Relaxed surfaces of Hf3N2 (R-3m)

Miller indices refer to the conventional cell with roughly a = 3.2 Å, c = 23.3 Å. A slab's termination, or an adsorbate's site, needn't be the most stable one. Unless it was free, the lattice is the bulk crystal's, which may come from another functional.

A (01-15) slab (18 Hf and 12 N atoms), relaxed in r2SCAN:
30
Lattice="3.2089 0 0 1.6045 9.0481 0 0 0 27.4252" pbc="T T F"
N 3.209 4.964 7.584
Hf 1.604 6.488 7.574
N 3.209 1.798 7.836
Hf 1.604 3.4 7.867
Hf 1.605 0.274 8.038
Hf 3.208 5.171 9.927
N 1.605 3.533 9.98
Hf 3.209 1.952 10.172
N 1.605 0.377 10.257
Hf 1.606 7.771 10.363
Hf 1.605 3.711 12.265
N 3.209 2.085 12.4
Hf 1.605 0.511 12.512
N 1.605 7.996 12.66
Hf 3.209 6.363 12.765
Hf 3.209 2.288 14.66
N 1.604 0.655 14.766
Hf 1.604 8.14 14.913
N 3.209 6.566 15.025
Hf 1.604 4.94 15.16
Hf 1.603 0.88 17.063
N 1.604 8.274 17.168
Hf 3.209 6.699 17.253
N 1.604 5.118 17.446
Hf 3.209 3.48 17.498
Hf 1.604 8.377 19.387
Hf 1.604 5.251 19.558
N 3.209 6.853 19.589
N 3.209 3.687 19.841
Hf 1.605 2.163 19.851

A (0 1 -1 11) slab (21 Hf and 14 N atoms), relaxed in r2SCAN:
35
Lattice="3.2089 0 0 1.6045 12.8158 0 0 0 27.0504" pbc="T T F"
Hf 3.209 3.172 7.723
N 1.605 4.674 8.02
Hf 3.209 6.148 8.621
N 1.604 7.709 8.907
Hf 1.604 0.856 9.182
Hf 3.209 9.158 9.415
N 3.209 2.452 9.732
Hf 1.605 3.943 10.231
N 3.209 5.51 10.633
Hf 1.604 11.514 10.856
Hf 1.605 7.068 11.164
N 1.604 0.236 11.387
Hf 3.209 1.733 11.821
N 1.604 3.239 12.351
Hf 3.209 9.319 12.518
Hf 3.209 4.81 12.798
N 1.604 10.874 13.066
Hf 3.209 12.374 13.525
N 3.209 1.059 13.984
Hf 1.604 7.123 14.252
Hf 1.604 2.614 14.532
N 3.209 8.694 14.7
Hf 1.604 10.2 15.229
N 3.209 11.697 15.663
Hf 3.209 4.865 15.886
Hf 3.209 0.419 16.194
N 1.604 6.423 16.418
Hf 3.209 7.989 16.82
N 1.604 9.481 17.318
Hf 1.604 2.775 17.636
Hf 3.209 11.077 17.868
N 3.209 4.224 18.144
Hf 1.604 5.785 18.429
N 3.209 7.258 19.03
Hf 1.605 8.761 19.327

A (01-18) slab (18 Hf and 12 N atoms), relaxed in r2SCAN:
30
Lattice="3.2089 0 0 0 10.7394 0 0 0 26.007" pbc="T T F"
Hf 0 3.738 7.685
N 1.604 5.315 7.771
Hf 0 6.875 8.117
N 1.604 8.452 8.157
Hf 0 9.982 8.44
Hf 1.604 1.78 9.498
N 0 3.43 9.783
Hf 1.604 4.973 10.055
N 0 6.566 10.198
Hf 1.604 8.186 10.494
Hf 0 10.631 11.485
N 1.604 1.498 11.8
Hf 0 3.059 11.981
N 1.604 4.616 12.267
Hf 0 6.232 12.472
Hf 1.604 8.727 13.535
N 0 10.343 13.74
Hf 1.604 1.161 14.026
N 0 2.722 14.207
Hf 1.604 4.329 14.522
Hf 0 6.774 15.513
N 1.604 8.393 15.809
Hf 0 9.986 15.952
N 1.604 0.79 16.224
Hf 0 2.44 16.509
Hf 1.604 4.978 17.567
N 0 6.507 17.85
Hf 1.604 8.084 17.89
N 0 9.644 18.236
Hf 1.604 0.482 18.322

A (0001) slab (6 Hf and 4 N atoms), relaxed in r2SCAN:
10
Lattice="3.2089 0 0 -1.6045 2.779 0 0 0 28.0363" pbc="T T F"
Hf 0 0 7.532
N 1.604 0.926 8.857
Hf 0 1.853 10.103
N 0 0 11.4
Hf 1.604 0.926 12.779
Hf 0 1.853 15.257
N 0 0 16.636
Hf 1.604 0.926 17.933
N 0 1.853 19.18
Hf 0 0 20.504

A (01-12) slab (18 Hf and 12 N atoms), relaxed in r2SCAN:
30
Lattice="3.2089 0 0 0 7.9905 0 0 0 30.9003" pbc="T T F"
Hf 0 1.486 7.64
N 1.604 0.142 8.03
Hf 0 6.769 8.826
N 1.604 5.303 9.32
Hf 0 3.819 9.796
Hf 1.604 1.107 10.22
N 0 7.532 10.817
Hf 1.604 6.076 11.438
N 0 4.612 11.961
Hf 1.604 3.085 12.566
Hf 0 0.415 12.909
N 1.604 6.884 13.523
Hf 0 5.413 14.1
N 1.604 3.958 14.706
Hf 0 2.43 15.277
Hf 1.604 7.752 15.623
N 0 6.224 16.195
Hf 1.604 4.769 16.8
N 0 3.298 17.377
Hf 1.604 1.777 17.991
Hf 0 7.097 18.334
N 1.604 5.57 18.94
Hf 0 4.106 19.462
N 1.604 2.65 20.083
Hf 0 1.085 20.681
Hf 1.604 6.363 21.105
N 0 4.879 21.581
Hf 1.604 3.413 22.074
N 0 2.049 22.87
Hf 1.604 0.705 23.26

A (1 1 -2 12) slab (54 Hf and 36 N atoms), relaxed in r2SCAN:
90
Lattice="10.2487 0 0 -2.0094 10.9329 0 0 0 26.135" pbc="T T F"
Hf 10.15 0.15 7.692
N 8.144 0.684 8.015
Hf 2.749 1.475 8.07
N 6.932 6.207 8.08
Hf 1.673 6.981 8.069
Hf 6.072 1.173 8.442
N 0.634 2.034 8.37
Hf 4.999 6.66 8.422
N -0.253 7.572 8.46
Hf 7.878 7.912 8.704
Hf 8.8 2.542 8.946
Hf 0.289 9.547 9.134
N 6.607 3.054 9.179
Hf 1.239 4.016 9.223
N 5.555 8.527 9.199
Hf 4.401 3.591 9.548
N 8.335 10.054 9.542
N 9.401 4.518 9.617
Hf 3.361 9.066 9.557
Hf 7.285 5.074 9.838
Hf 6.206 10.485 9.962
N 5.12 5.651 10.338
N 6.11 0.19 10.377
Hf -0.192 6.526 10.4
Hf 0.833 1.094 10.499
Hf 2.886 6.161 10.749
N 7.884 7.118 10.732
Hf 3.914 0.708 10.785
N 8.883 1.636 10.834
Hf 6.742 2.184 11.283
Hf 5.762 7.638 11.258
N 4.601 2.722 11.629
N 3.583 8.183 11.621
Hf 8.542 9.119 11.634
Hf 9.556 3.66 11.726
Hf 2.411 3.28 11.983
N 7.359 4.19 12.017
Hf 1.379 8.743 11.992
N 6.353 9.632 12.044
Hf 5.235 4.731 12.414
Hf 4.22 10.189 12.431
N 3.092 5.287 12.836
Hf 9.044 0.713 12.893
Hf 8.06 6.189 12.858
N 2.072 10.752 12.863
Hf 0.904 5.825 13.242
Hf 1.888 0.349 13.277
N 6.856 1.251 13.299
N 5.867 6.718 13.272
Hf 4.713 1.807 13.721
Hf 3.718 7.281 13.704
N 2.589 2.348 14.118
N 1.585 7.838 14.091
Hf 6.559 8.728 14.143
Hf 7.537 3.258 14.152
Hf 0.392 2.878 14.409
N 5.347 3.815 14.506
Hf -0.603 8.352 14.501
N 4.355 9.288 14.514
Hf 3.206 4.353 14.852
Hf 2.177 9.833 14.877
N 1.065 4.902 15.301
Hf 7.062 0.377 15.386
Hf 6.034 5.83 15.35
N 0.055 10.352 15.403
Hf 9.115 5.444 15.635
Hf 10.14 0.012 15.735
N 4.828 0.886 15.797
N 3.838 6.347 15.758
Hf 1.732 6.986 16.173
Hf 2.663 1.463 16.297
N 0.547 2.02 16.518
Hf 5.547 2.947 16.587
N -0.396 7.416 16.593
Hf 4.577 8.405 16.578
Hf 8.709 2.521 16.912
N 2.383 8.944 16.936
N 3.341 3.484 16.956
Hf 7.65 7.923 17.001
Hf 1.147 3.995 17.189
Hf 0.06 9.559 17.431
Hf 3.876 5.364 17.693
N 8.192 9.898 17.675
Hf 2.939 10.81 17.713
N 9.314 4.504 17.765
N 3.016 0.331 18.055
Hf 7.199 5.063 18.065
N 1.804 5.854 18.12
Hf 6.265 10.489 18.066
Hf -0.202 6.387 18.443
